Relaxed point defects in ZrPt3 (Pm-3m)

Each is one defect in a periodic cell, named by the atoms that it adds and removes. Nearby atoms may have rearranged, and its site needn't be the most stable one. Unless it was free, the lattice is the bulk crystal's, which may come from another functional.

One Pt vacancy (Pt35Zr12), relaxed in r2SCAN:
47
Lattice="4.0219 8.0439 4.0219 4.0219 4.0219 -8.0439 -8.0439 4.0219 4.0219" pbc="T T T"
Zr 4.023 4.082 -7.98
Pt 2.018 4.03 -6.035
Pt 0.023 6.031 -6.036
Pt 6.026 8.036 -6.031
Zr 4.021 7.984 -4.085
Pt -2.001 6.041 -4.017
Pt 2.018 6.029 -4.034
Zr 0 8.044 -4.022
Pt 6.033 10.055 -4.022
Pt 0 2.009 -1.987
Pt -2.014 4.021 -1.999
Pt 2.011 4.022 -2.011
Pt 0 6.002 -1.984
Pt 4.022 6.035 -2.035
Pt -4.022 6.057 -2.01
Pt 1.997 8.034 -2.018
Pt -2.018 8.055 -2.01
Pt 4.011 10.025 -2.03
Pt -0.023 10.057 -2.008
Pt 2.011 12.066 -2.011
Zr -4.024 8.104 -0.06
Pt -1.993 2.011 0.019
Zr -4.028 4.031 -0.004
Pt -2.011 6.033 0
Pt 2.02 6.025 0.003
Zr 0.006 8.035 0.004
Zr 4.022 8.044 0
Pt -2.029 10.055 -0.019
Pt 2.011 10.051 0
Pt 6.024 10.063 -0.003
Zr 0.006 12.075 0.007
Zr 4.017 12.058 0.001
Zr 0.002 3.962 0.06
Pt -6.019 4.032 2.018
Pt -2.003 4.011 2.01
Pt 0 6.009 2.01
Pt -4.022 6.064 1.984
Pt -2.008 8.045 1.999
Pt 2.009 8.043 2.022
Pt 0 10.055 2.011
Pt -2.009 12.066 2
Pt -6.04 6.036 4.034
Pt -2.021 6.025 4.017
Zr -0.006 8.035 4.015
Zr -4.017 8.051 4.021
Pt -2.011 10.059 4.022
Pt -4.011 10.085 6.052
